Relaxed structures from a DFT study of these cases:
- HfCl4 adsorbed on a full inhibitor layer of ethanol (bound by EtOH + OH* → C2H5O* + H2O; 4.7 per nm²) on amorphous Ta2O5 with 4.7 OH per nm²
- the reaction [C2H5O]* + HfCl4 → Cl* + [C2H5O]HfCl3 at a full inhibitor layer of ethanol (bound by EtOH + OH* → C2H5O* + H2O; 4.7 per nm²) on amorphous Ta2O5 with 4.7 OH per nm²
- HfCl4 adsorbed on a full inhibitor layer of ethanol (bound by EtOH + OH* → C2H5O* + H2O; 4.7 per nm²), less one molecule per cell, on amorphous Ta2O5 with 4.7 OH per nm²
- the reaction O-H* + HfCl4 → O-HfCl3* + HCl at a full inhibitor layer of ethanol (bound by EtOH + OH* → C2H5O* + H2O; 4.7 per nm²), less one molecule per cell, on amorphous Ta2O5 with 4.7 OH per nm²
- the reaction [C2H5O]* + HfCl4 → Cl* + [C2H5O]HfCl3 at a full inhibitor layer of ethanol (bound by EtOH + OH* → C2H5O* + H2O; 4.7 per nm²), less one molecule per cell, on amorphous Ta2O5 with 4.7 OH per nm²

They can include metastable forms and reference structures, such as a clean host or a free molecule. Learned potentials proposed many of the starting structures, and made any amorphous part.

A slab (C12Cl4H36HfO66Ta24), relaxed in r2SCAN+rVV10 with the first 49 atoms held:
143
Lattice="11.1278 0 0 -0.443 11.4116 0 0 0 30" pbc="T T F"
H 3.724 9.519 6
H 2.882 7.387 6.176
O 2.842 9.295 6.318
O 2.924 6.495 6.567
H 0.595 9.244 6.573
H 1.854 0.684 7.546
O 0.745 9.534 7.479
H 6.773 5.905 7.679
O 9.882 7.999 7.74
O 7.698 6.181 7.752
O 4.599 10.291 7.785
O 2.536 0.328 8.125
O 4.84 5.154 8.054
Ta 2.679 9.712 8.248
Ta 3.183 6.081 8.387
O 7.596 0.341 8.471
O 9.711 10.951 8.577
H 5.228 4.593 8.747
O 1.61 5.16 8.701
O 10.525 2.332 8.774
O 10.202 5.142 8.752
Ta 9.133 6.652 8.841
O 3.209 7.957 8.753
Ta 5.841 0.005 9.033
O 1.934 2.64 8.963
Ta 10.502 9.309 9.037
O 4.866 1.625 9.154
Ta 9.224 1.087 9.33
Ta 0.371 3.85 9.551
O 7.918 2.576 9.663
O 1.227 9.525 9.707
Ta 3.028 1.444 9.814
O 8.508 8.423 9.819
O 3.427 10.754 9.916
O -0.254 7.551 10.129
O 3.652 5.793 10.381
O 8.093 5.995 10.474
O 5.946 4.169 10.618
O 5.814 10.594 10.649
Ta 7.89 4.029 10.814
O 9.86 3.814 10.904
O 9.649 0.663 11.041
O 5.704 8.032 10.97
O 10.435 9.963 11.014
O 1.763 1.004 11.234
O 3.557 2.826 11.165
O 1.224 3.877 11.188
Ta 7.494 7.897 11.373
O 2.809 8.551 11.393
Ta 4.326 4.616 11.552
Ta 0.817 8.403 11.558
Ta 4.372 9.52 11.623
Ta -0.209 11.392 12.216
O 1.246 6.744 12.414
O -0.042 2.016 12.548
O 7.722 9.399 12.466
O 3.769 11.217 12.508
O 8.009 3.518 12.588
Ta 1.951 2.718 12.701
O 1.001 9.982 12.722
O 10.24 8.107 12.756
Ta 10.067 3.598 12.949
O 2.921 4.61 12.934
O 5.366 5.55 12.883
O 9.954 5.45 12.964
O 7.701 6.838 13.007
O 4.791 9.02 13.38
O 3.566 2.304 13.686
O 9.684 11.108 13.686
O 1.625 0.877 13.778
O 0.773 3.926 13.787
Ta 3.474 0.387 14.08
Ta 1.77 5.834 14.063
Ta 9.67 6.991 14.085
Ta 8.197 10.13 14.184
Ta 6.473 5.988 14.323
O 2.98 7.264 14.303
O 6.599 11.132 14.271
O 9.443 3.193 14.729
O 0.153 6.596 14.966
O 8.673 8.471 14.983
O 2.913 10.104 15.014
O 8.323 5.681 15.132
Ta 4.018 8.562 15.198
O 6.251 4.336 15.257
O 5.627 7.275 15.283
O 4.794 0.812 15.496
O 2.434 4.999 15.63
Ta 8.006 3.742 15.799
H 3.885 3.588 15.861
H 1.617 2.483 15.98
H -0.41 11.392 16.016
Ta 6.485 0.278 16.076
O 7.353 2.008 16.051
O 8.055 10.828 16.153
C 3.061 4.033 16.428
H 0.698 8.763 16.422
O 5.362 9.737 16.467
O 3.236 7.994 16.818
C 10.64 0.236 16.94
H 10.3 1.271 16.862
C 2.076 2.958 16.85
H 1.761 6.636 17.193
H 9.361 9.673 17.233
C 9.03 10.717 17.193
H 3.488 4.532 17.309
H 2.597 2.186 17.424
H 10.124 5.55 17.431
H 8.023 6.878 17.401
H 5.884 7.97 17.389
H 1.266 3.382 17.454
O 8.566 4.196 17.529
C 1.014 8.646 17.46
C 2.109 7.605 17.565
C 5.877 9.029 17.637
H 0.226 0.166 17.764
H 6.913 9.34 17.774
H 1.363 9.613 17.825
O 6.51 0.498 17.972
C 9.298 5.287 18.101
H 0.15 8.335 18.054
H 8.537 10.957 18.141
H 5.828 3.043 18.347
C 8.396 6.476 18.343
H 7.997 1.795 18.53
H 2.421 7.474 18.609
H 4.024 9.021 18.734
C 7.065 1.376 18.925
H 8.955 7.267 18.851
C 5.07 9.268 18.894
H 9.721 4.917 19.037
H 7.55 6.196 18.974
H 5.144 10.298 19.229
C 6.093 2.491 19.252
Cl 2.746 0.366 19.702
H 5.178 2.085 19.685
H 5.46 8.612 19.678
H 7.31 0.801 19.828
Cl 10.627 2.297 19.979
H 6.54 3.188 19.963
Cl 2.775 4.179 20.162
Hf 1.706 2.195 20.639
Cl 1.757 1.918 22.92

A slab (C12Cl4H36HfO66Ta24), relaxed in r2SCAN+rVV10 with the first 49 atoms held:
143
Lattice="11.1278 0 0 -0.443 11.4116 0 0 0 30" pbc="T T F"
H 3.724 9.519 6
H 2.882 7.387 6.176
O 2.842 9.295 6.318
O 2.924 6.495 6.567
H 0.595 9.244 6.573
H 1.854 0.684 7.546
O 0.745 9.534 7.479
H 6.773 5.905 7.679
O 9.882 7.999 7.74
O 7.698 6.181 7.752
O 4.599 10.291 7.785
O 2.536 0.328 8.125
O 4.84 5.154 8.054
Ta 2.679 9.712 8.248
Ta 3.183 6.081 8.387
O 7.596 0.341 8.471
O 9.711 10.951 8.577
H 5.228 4.593 8.747
O 1.61 5.16 8.701
O 10.525 2.332 8.774
O 10.202 5.142 8.752
Ta 9.133 6.652 8.841
O 3.209 7.957 8.753
Ta 5.841 0.005 9.033
O 1.934 2.64 8.963
Ta 10.502 9.309 9.037
O 4.866 1.625 9.154
Ta 9.224 1.087 9.33
Ta 0.371 3.85 9.551
O 7.918 2.576 9.663
O 1.227 9.525 9.707
Ta 3.028 1.444 9.814
O 8.508 8.423 9.819
O 3.427 10.754 9.916
O -0.254 7.551 10.129
O 3.652 5.793 10.381
O 8.093 5.995 10.474
O 5.946 4.169 10.618
O 5.814 10.594 10.649
Ta 7.89 4.029 10.814
O 9.86 3.814 10.904
O 9.649 0.663 11.041
O 5.704 8.032 10.97
O 10.435 9.963 11.014
O 1.763 1.004 11.234
O 3.557 2.826 11.165
O 1.224 3.877 11.188
Ta 7.494 7.897 11.373
O 2.809 8.551 11.393
Ta 4.325 4.616 11.551
Ta 0.817 8.402 11.559
Ta 4.372 9.52 11.621
Ta -0.208 11.394 12.214
O 1.246 6.747 12.419
O -0.044 2.018 12.548
O 7.726 9.402 12.459
O 3.769 11.215 12.506
O 8.006 3.516 12.588
Ta 1.949 2.721 12.703
O 1 9.981 12.724
O 10.238 8.105 12.76
O 2.922 4.612 12.938
O 5.364 5.562 12.873
Ta 10.062 3.596 12.956
O 9.939 5.448 12.975
O 7.7 6.841 13.011
O 4.796 9.016 13.376
O 3.565 2.305 13.684
O 9.685 11.111 13.684
O 1.623 0.877 13.778
O 0.77 3.929 13.786
Ta 3.472 0.389 14.076
Ta 1.77 5.833 14.07
Ta 9.664 6.994 14.09
Ta 8.196 10.135 14.178
Ta 6.471 5.988 14.317
O 2.976 7.266 14.316
O 6.593 11.128 14.262
O 9.442 3.192 14.736
O 0.149 6.595 14.963
O 8.666 8.48 14.982
O 2.923 10.106 15.01
O 6.246 4.315 15.217
O 8.308 5.69 15.157
Ta 4.029 8.564 15.197
O 5.615 7.257 15.287
O 4.792 0.812 15.491
O 2.421 5 15.641
Ta 7.99 3.741 15.792
H 3.923 3.647 15.887
H -0.002 0.084 15.971
O 7.346 2.001 16.041
H 1.701 2.461 16.022
Ta 6.482 0.278 16.068
O 8.061 10.856 16.14
H 0.755 8.833 16.234
C 3.083 4.064 16.453
O 5.391 9.72 16.456
O 3.242 8.019 16.824
C 10.628 0.315 16.915
H 10.285 1.351 16.876
C 2.143 2.955 16.89
H 1.714 6.714 17.158
H 9.385 9.743 17.242
C 9.033 10.779 17.182
H 3.49 4.592 17.327
H 10.748 5.634 17.302
C 1.001 8.75 17.294
H 5.979 7.961 17.354
H 2.696 2.212 17.471
H 1.327 3.346 17.502
O 8.491 4.179 17.541
C 2.06 7.689 17.512
C 5.937 9.017 17.615
H 1.357 9.722 17.639
H 0.251 0.233 17.707
H 8.371 6.219 17.791
H 0.095 8.488 17.843
H 6.962 9.363 17.75
O 6.476 0.493 17.966
H 8.534 11.025 18.125
H 5.724 3.042 18.196
C 8.844 5.355 18.27
C 10.345 5.517 18.31
H 7.88 1.844 18.604
H 2.298 7.595 18.58
H 4.107 8.893 18.748
H 10.813 4.65 18.779
C 6.927 1.414 18.931
H 10.605 6.405 18.891
C 5.134 9.219 18.883
C 5.903 2.513 19.134
H 5.142 10.258 19.198
H 8.426 5.243 19.275
H 4.955 2.096 19.478
H 5.587 8.609 19.67
Cl 2.627 0.16 19.769
H 7.107 0.874 19.87
H 6.258 3.232 19.876
Cl 10.488 2.056 20.182
Cl 10.095 9.696 20.439
Hf 0.592 0.224 20.84
Cl 0.966 0.38 23.103

A slab (C12H36O66Ta24), relaxed in r2SCAN+rVV10 with the first 49 atoms held:
138
Lattice="11.1278 0 0 -0.443 11.4116 0 0 0 27.5" pbc="T T F"
H 3.724 9.519 6
H 2.882 7.387 6.176
O 2.842 9.295 6.318
O 2.924 6.495 6.567
H 0.595 9.244 6.573
H 1.854 0.684 7.546
O 0.745 9.534 7.479
H 6.773 5.905 7.679
O 9.882 7.999 7.74
O 7.698 6.181 7.752
O 4.599 10.291 7.785
O 2.536 0.328 8.125
O 4.84 5.154 8.054
Ta 2.679 9.712 8.248
Ta 3.183 6.081 8.387
O 7.596 0.341 8.471
O 9.711 10.951 8.577
H 5.228 4.593 8.747
O 1.61 5.16 8.701
O 10.525 2.332 8.774
O 10.202 5.142 8.752
Ta 9.133 6.652 8.841
O 3.209 7.957 8.753
Ta 5.841 0.005 9.033
O 1.934 2.64 8.963
Ta 10.502 9.309 9.037
O 4.866 1.625 9.154
Ta 9.224 1.087 9.33
Ta 0.371 3.85 9.551
O 7.918 2.576 9.663
O 1.227 9.525 9.707
Ta 3.028 1.444 9.814
O 8.508 8.423 9.819
O 3.427 10.754 9.916
O -0.254 7.551 10.129
O 3.652 5.793 10.381
O 8.093 5.995 10.474
O 5.946 4.169 10.618
O 5.814 10.594 10.649
Ta 7.89 4.029 10.814
O 9.86 3.814 10.904
O 9.649 0.663 11.041
O 5.704 8.032 10.97
O 10.435 9.963 11.014
O 1.763 1.004 11.234
O 3.557 2.826 11.165
O 1.224 3.877 11.188
Ta 7.494 7.897 11.373
O 2.809 8.551 11.393
Ta 4.325 4.617 11.552
Ta 0.817 8.401 11.56
Ta 4.373 9.518 11.621
Ta -0.208 11.393 12.215
O 1.247 6.745 12.418
O -0.044 2.017 12.547
O 7.728 9.4 12.46
O 3.768 11.213 12.507
O 8.007 3.517 12.588
Ta 1.951 2.718 12.702
O 1.002 9.982 12.721
O 10.24 8.106 12.763
O 2.924 4.61 12.94
O 5.364 5.572 12.865
Ta 10.064 3.595 12.956
O 9.946 5.447 12.978
O 7.705 6.841 13.008
O 4.795 9.014 13.378
O 3.567 2.299 13.682
O 9.69 11.109 13.688
O 1.623 0.877 13.777
O 0.771 3.925 13.787
Ta 3.471 0.383 14.077
Ta 1.765 5.83 14.071
Ta 9.666 6.994 14.093
Ta 8.2 10.133 14.18
Ta 6.472 5.99 14.311
O 2.978 7.257 14.311
O 6.599 11.129 14.26
O 9.439 3.193 14.735
O 0.151 6.599 14.972
O 8.667 8.476 14.984
O 2.915 10.099 15.008
O 6.242 4.31 15.195
O 8.307 5.687 15.153
Ta 4.022 8.559 15.196
O 5.611 7.252 15.285
O 4.795 0.8 15.488
O 2.419 4.994 15.642
H 3.961 3.676 15.819
Ta 7.979 3.735 15.783
H 11.091 0.26 16.039
O 7.336 2 16.043
H 1.764 2.446 16.024
Ta 6.486 0.267 16.069
O 8.062 10.85 16.143
C 3.134 4.067 16.419
H 0.743 8.935 16.449
O 5.391 9.711 16.449
O 3.237 8.011 16.821
C 2.241 2.93 16.88
C 10.567 0.405 16.986
H 10.144 1.412 16.985
H 1.688 6.727 17.133
H 9.459 9.766 17.18
C 9.04 10.778 17.184
H 3.56 4.597 17.282
H 10.921 5.238 17.298
H 6.018 7.957 17.336
H 2.838 2.185 17.413
H 1.451 3.288 17.542
O 8.447 4.192 17.537
C 2.087 7.658 17.546
C 1.052 8.763 17.482
C 5.951 9.011 17.605
H 8.664 6.232 17.678
H 6.967 9.38 17.741
H 0.168 0.338 17.797
H 1.456 9.696 17.879
O 6.485 0.477 17.965
H 0.172 8.484 18.068
H 8.524 10.932 18.138
H 5.688 3.004 18.226
C 8.975 5.33 18.216
C 10.48 5.237 18.297
H 7.864 1.839 18.634
H 2.382 7.464 18.586
H 10.779 4.325 18.815
H 10.879 6.092 18.848
H 4.154 8.758 18.773
C 6.915 1.389 18.948
C 5.145 9.189 18.873
H 5.057 10.238 19.141
C 5.871 2.467 19.159
H 8.52 5.345 19.211
H 4.929 2.029 19.493
H 5.667 8.667 19.68
H 7.093 0.837 19.879
H 6.208 3.185 19.91

A slab (C12H36O66Ta24), relaxed in r2SCAN+rVV10 with the first 49 atoms held:
138
Lattice="11.1278 0 0 -0.443 11.4116 0 0 0 27.5" pbc="T T F"
H 3.724 9.519 6
H 2.882 7.387 6.176
O 2.842 9.295 6.318
O 2.924 6.495 6.567
H 0.595 9.244 6.573
H 1.854 0.684 7.546
O 0.745 9.534 7.479
H 6.773 5.905 7.679
O 9.882 7.999 7.74
O 7.698 6.181 7.752
O 4.599 10.291 7.785
O 2.536 0.328 8.125
O 4.84 5.154 8.054
Ta 2.679 9.712 8.248
Ta 3.183 6.081 8.387
O 7.596 0.341 8.471
O 9.711 10.951 8.577
H 5.228 4.593 8.747
O 1.61 5.16 8.701
O 10.525 2.332 8.774
O 10.202 5.142 8.752
Ta 9.133 6.652 8.841
O 3.209 7.957 8.753
Ta 5.841 0.005 9.033
O 1.934 2.64 8.963
Ta 10.502 9.309 9.037
O 4.866 1.625 9.154
Ta 9.224 1.087 9.33
Ta 0.371 3.85 9.551
O 7.918 2.576 9.663
O 1.227 9.525 9.707
Ta 3.028 1.444 9.814
O 8.508 8.423 9.819
O 3.427 10.754 9.916
O -0.254 7.551 10.129
O 3.652 5.793 10.381
O 8.093 5.995 10.474
O 5.946 4.169 10.618
O 5.814 10.594 10.649
Ta 7.89 4.029 10.814
O 9.86 3.814 10.904
O 9.649 0.663 11.041
O 5.704 8.032 10.97
O 10.435 9.963 11.014
O 1.763 1.004 11.234
O 3.557 2.826 11.165
O 1.224 3.877 11.188
Ta 7.494 7.897 11.373
O 2.809 8.551 11.393
Ta 4.325 4.615 11.551
Ta 0.817 8.402 11.558
Ta 4.372 9.52 11.621
Ta -0.209 11.392 12.216
O 1.245 6.746 12.415
O -0.043 2.016 12.547
O 7.725 9.399 12.464
O 3.767 11.217 12.506
O 8.009 3.52 12.588
Ta 1.951 2.718 12.704
O 1.001 9.983 12.722
O 10.237 8.108 12.756
Ta 10.068 3.597 12.949
O 2.922 4.61 12.935
O 5.367 5.549 12.881
O 9.956 5.449 12.967
O 7.702 6.837 13.007
O 4.795 9.022 13.378
O 3.566 2.303 13.686
O 9.688 11.107 13.691
O 1.624 0.877 13.779
O 0.773 3.925 13.789
Ta 3.472 0.385 14.078
Ta 1.771 5.832 14.066
Ta 9.67 6.992 14.086
Ta 8.199 10.129 14.183
Ta 6.474 5.985 14.321
O 2.986 7.259 14.296
O 6.602 11.132 14.265
O 9.44 3.186 14.726
O 0.154 6.602 14.967
O 8.671 8.47 14.983
O 2.913 10.1 15.009
O 8.324 5.677 15.133
Ta 4.02 8.56 15.192
O 6.25 4.334 15.255
O 5.626 7.27 15.281
O 4.796 0.805 15.489
O 2.43 5.005 15.636
Ta 8.004 3.737 15.794
H 3.896 3.618 15.899
O 7.344 2.006 16.049
H 11.096 0.185 16.071
Ta 6.486 0.274 16.072
H 1.647 2.495 16.072
O 8.051 10.83 16.154
C 3.072 4.07 16.461
H 0.719 8.876 16.481
O 5.366 9.728 16.46
O 3.233 7.992 16.811
C 2.1 3.002 16.927
C 10.565 0.343 17.013
H 10.158 1.356 17.003
H 1.706 6.687 17.16
H 9.418 9.715 17.199
C 9.018 10.735 17.202
H 3.502 4.604 17.321
H 10.172 5.471 17.372
H 8.128 6.879 17.437
H 5.892 7.96 17.378
H 2.624 2.261 17.536
H 1.293 3.438 17.522
O 8.563 4.181 17.528
C 1.05 8.716 17.509
C 2.102 7.626 17.56
C 5.883 9.019 17.628
H 0.157 0.268 17.831
H 6.919 9.331 17.766
H 1.447 9.658 17.892
O 6.493 0.489 17.968
C 9.365 5.234 18.075
H 0.187 8.425 18.113
H 5.726 3.03 18.212
H 8.499 10.897 18.152
C 8.523 6.457 18.362
H 7.892 1.841 18.616
H 2.421 7.444 18.594
H 4.031 8.998 18.726
C 6.939 1.405 18.939
H 9.132 7.221 18.852
C 5.074 9.253 18.886
H 9.814 4.838 18.99
H 7.691 6.204 19.023
C 5.91 2.498 19.148
H 5.142 10.283 19.221
H 4.965 2.075 19.492
H 5.469 8.599 19.669
H 7.117 0.86 19.875
H 6.264 3.218 19.89

A slab (C12H36O66Ta24), relaxed in r2SCAN+rVV10 with the first 49 atoms held:
138
Lattice="11.1278 0 0 -0.443 11.4116 0 0 0 27.5" pbc="T T F"
H 3.724 9.519 6
H 2.882 7.387 6.176
O 2.842 9.295 6.318
O 2.924 6.495 6.567
H 0.595 9.244 6.573
H 1.854 0.684 7.546
O 0.745 9.534 7.479
H 6.773 5.905 7.679
O 9.882 7.999 7.74
O 7.698 6.181 7.752
O 4.599 10.291 7.785
O 2.536 0.328 8.125
O 4.84 5.154 8.054
Ta 2.679 9.712 8.248
Ta 3.183 6.081 8.387
O 7.596 0.341 8.471
O 9.711 10.951 8.577
H 5.228 4.593 8.747
O 1.61 5.16 8.701
O 10.525 2.332 8.774
O 10.202 5.142 8.752
Ta 9.133 6.652 8.841
O 3.209 7.957 8.753
Ta 5.841 0.005 9.033
O 1.934 2.64 8.963
Ta 10.502 9.309 9.037
O 4.866 1.625 9.154
Ta 9.224 1.087 9.33
Ta 0.371 3.85 9.551
O 7.918 2.576 9.663
O 1.227 9.525 9.707
Ta 3.028 1.444 9.814
O 8.508 8.423 9.819
O 3.427 10.754 9.916
O -0.254 7.551 10.129
O 3.652 5.793 10.381
O 8.093 5.995 10.474
O 5.946 4.169 10.618
O 5.814 10.594 10.649
Ta 7.89 4.029 10.814
O 9.86 3.814 10.904
O 9.649 0.663 11.041
O 5.704 8.032 10.97
O 10.435 9.963 11.014
O 1.763 1.004 11.234
O 3.557 2.826 11.165
O 1.224 3.877 11.188
Ta 7.494 7.897 11.373
O 2.809 8.551 11.393
Ta 4.326 4.616 11.551
Ta 0.816 8.402 11.558
Ta 4.372 9.52 11.62
Ta -0.21 11.392 12.217
O 1.244 6.746 12.415
O -0.043 2.016 12.546
O 7.725 9.399 12.465
O 3.767 11.217 12.505
O 8.008 3.52 12.588
Ta 1.951 2.716 12.702
O 1.001 9.982 12.722
O 10.237 8.108 12.755
Ta 10.069 3.598 12.948
O 2.921 4.61 12.934
O 5.367 5.549 12.881
O 9.956 5.449 12.966
O 7.701 6.837 13.007
O 4.795 9.022 13.378
O 3.564 2.302 13.687
O 9.687 11.107 13.692
O 1.623 0.876 13.778
O 0.773 3.925 13.789
Ta 3.471 0.384 14.078
Ta 1.772 5.831 14.065
Ta 9.671 6.991 14.086
Ta 8.199 10.129 14.183
Ta 6.474 5.985 14.321
O 2.987 7.258 14.293
O 6.602 11.133 14.265
O 9.439 3.186 14.725
O 0.155 6.602 14.967
O 8.671 8.47 14.983
O 2.911 10.098 15.008
O 8.324 5.677 15.132
Ta 4.02 8.558 15.19
O 6.25 4.333 15.255
O 5.627 7.272 15.28
O 4.796 0.805 15.487
O 2.43 5.005 15.635
Ta 8.004 3.736 15.794
H 3.881 3.607 15.92
H 11.078 0.212 16.08
Ta 6.486 0.272 16.072
O 7.344 2.005 16.05
H 1.626 2.496 16.062
O 8.048 10.826 16.156
C 3.053 4.066 16.47
H 0.727 8.891 16.487
O 5.365 9.729 16.46
O 3.233 7.991 16.809
C 2.065 3.006 16.922
C 10.551 0.35 17.027
H 10.135 1.359 17.036
H 1.701 6.694 17.159
H 9.424 9.713 17.19
C 9.014 10.73 17.205
H 3.474 4.597 17.335
H 10.167 5.48 17.376
H 8.116 6.878 17.436
H 5.862 7.957 17.383
H 2.572 2.265 17.546
H 1.25 3.451 17.498
O 8.565 4.181 17.527
C 1.057 8.725 17.515
C 2.103 7.63 17.561
C 5.869 9.016 17.631
H 0.148 0.267 17.84
H 6.91 9.313 17.771
H 1.459 9.664 17.901
O 6.485 0.49 17.968
C 9.359 5.239 18.077
H 0.192 8.437 18.118
H 5.689 3.027 18.154
H 8.492 10.876 18.156
C 8.51 6.456 18.362
H 7.853 1.864 18.638
H 2.425 7.443 18.594
H 4.002 9.094 18.698
C 6.895 1.424 18.939
H 9.113 7.222 18.855
C 5.059 9.265 18.886
H 9.808 4.844 18.993
H 7.677 6.198 19.019
C 5.849 2.509 19.102
H 5.194 10.274 19.262
H 4.898 2.079 19.421
H 5.387 8.555 19.65
H 6.171 3.241 19.846
H 7.05 0.894 19.887

A slab (C12Cl4H36HfO66Ta24), relaxed in r2SCAN+rVV10 with the first 49 atoms held:
143
Lattice="11.1278 0 0 -0.443 11.4116 0 0 0 30" pbc="T T F"
H 3.724 9.519 6
H 2.882 7.387 6.176
O 2.842 9.295 6.318
O 2.924 6.495 6.567
H 0.595 9.244 6.573
H 1.854 0.684 7.546
O 0.745 9.534 7.479
H 6.773 5.905 7.679
O 9.882 7.999 7.74
O 7.698 6.181 7.752
O 4.599 10.291 7.785
O 2.536 0.328 8.125
O 4.84 5.154 8.054
Ta 2.679 9.712 8.248
Ta 3.183 6.081 8.387
O 7.596 0.341 8.471
O 9.711 10.951 8.577
H 5.228 4.593 8.747
O 1.61 5.16 8.701
O 10.525 2.332 8.774
O 10.202 5.142 8.752
Ta 9.133 6.652 8.841
O 3.209 7.957 8.753
Ta 5.841 0.005 9.033
O 1.934 2.64 8.963
Ta 10.502 9.309 9.037
O 4.866 1.625 9.154
Ta 9.224 1.087 9.33
Ta 0.371 3.85 9.551
O 7.918 2.576 9.663
O 1.227 9.525 9.707
Ta 3.028 1.444 9.814
O 8.508 8.423 9.819
O 3.427 10.754 9.916
O -0.254 7.551 10.129
O 3.652 5.793 10.381
O 8.093 5.995 10.474
O 5.946 4.169 10.618
O 5.814 10.594 10.649
Ta 7.89 4.029 10.814
O 9.86 3.814 10.904
O 9.649 0.663 11.041
O 5.704 8.032 10.97
O 10.435 9.963 11.014
O 1.763 1.004 11.234
O 3.557 2.826 11.165
O 1.224 3.877 11.188
Ta 7.494 7.897 11.373
O 2.809 8.551 11.393
Ta 4.321 4.606 11.55
Ta 0.816 8.4 11.556
Ta 4.374 9.519 11.622
Ta -0.198 11.389 12.211
O 1.236 6.738 12.396
O 7.713 9.399 12.466
O 3.779 11.213 12.518
O -0.035 2.011 12.563
O 7.99 3.51 12.567
Ta 1.947 2.726 12.716
O 0.994 9.97 12.731
O 10.225 8.087 12.754
O 2.912 4.614 12.938
O 5.387 5.484 12.903
Ta 10.04 3.578 12.953
O 9.923 5.428 13.043
O 7.699 6.835 13.028
O 4.827 9.008 13.37
O 3.582 2.314 13.685
O 9.69 11.109 13.672
O 1.655 0.871 13.782
O 0.753 3.923 13.797
Ta 3.505 0.403 14.092
Ta 1.747 5.847 14.061
Ta 9.663 7.013 14.118
Ta 8.194 10.161 14.177
Ta 6.521 5.925 14.317
O 2.981 7.265 14.274
O 6.63 11.218 14.282
O 9.318 3.111 14.669
O 0.166 6.649 14.972
O 8.659 8.502 14.982
O 2.979 10.113 15.018
O 6.388 4.188 15.167
O 8.338 5.701 15.239
Ta 4.049 8.539 15.179
O 5.59 7.142 15.281
O 4.851 0.838 15.507
H 4.031 3.773 15.565
O 2.418 5.012 15.622
Ta 8.066 3.743 15.915
H -0.243 11.177 15.926
Ta 6.525 0.292 16.11
O 8.118 10.896 16.133
O 7.439 2.024 16.256
C 3.363 4.23 16.301
O 5.499 9.673 16.344
H 10.518 1.228 16.484
H 2.055 2.532 16.501
H 0.728 8.856 16.601
C 10.796 0.212 16.767
O 3.27 7.997 16.798
H 3.955 4.899 16.935
C 2.697 3.152 17.134
Cl 10.4 4.076 17.138
H 6.453 8.02 17.123
C 9.127 10.82 17.148
H 1.772 6.693 17.259
H 9.38 9.765 17.299
C 6.144 9.004 17.472
H 0.352 0.26 17.618
H 3.455 2.506 17.585
H 5.809 3.624 17.602
C 2.183 7.641 17.619
C 1.131 8.729 17.608
H 7.054 9.555 17.694
H 2.081 3.584 17.925
O 7.728 4.363 17.887
H 5.637 6.115 17.882
H 1.559 9.68 17.931
O 6.387 0.376 17.999
H 8.691 11.203 18.076
H 0.316 8.46 18.283
C 6.362 4.149 18.383
H 2.559 7.479 18.637
C 5.7 5.451 18.746
H 4.595 8.081 18.689
C 5.28 8.921 18.715
H 4.701 9.835 18.837
Cl 8.746 7.366 18.899
Hf 9.348 5.134 19.065
H 4.684 5.247 19.093
H 7.563 1.508 19.219
H 6.451 3.492 19.247
C 6.859 0.667 19.285
H 6.231 5.964 19.548
H 5.93 8.806 19.586
H 6.975 11.215 19.669
H 5.107 1.81 19.816
Cl 0.387 5.399 19.948
C 5.713 0.998 20.221
H 5.066 0.133 20.363
Cl 8.429 4.089 20.937
H 6.101 1.305 21.194
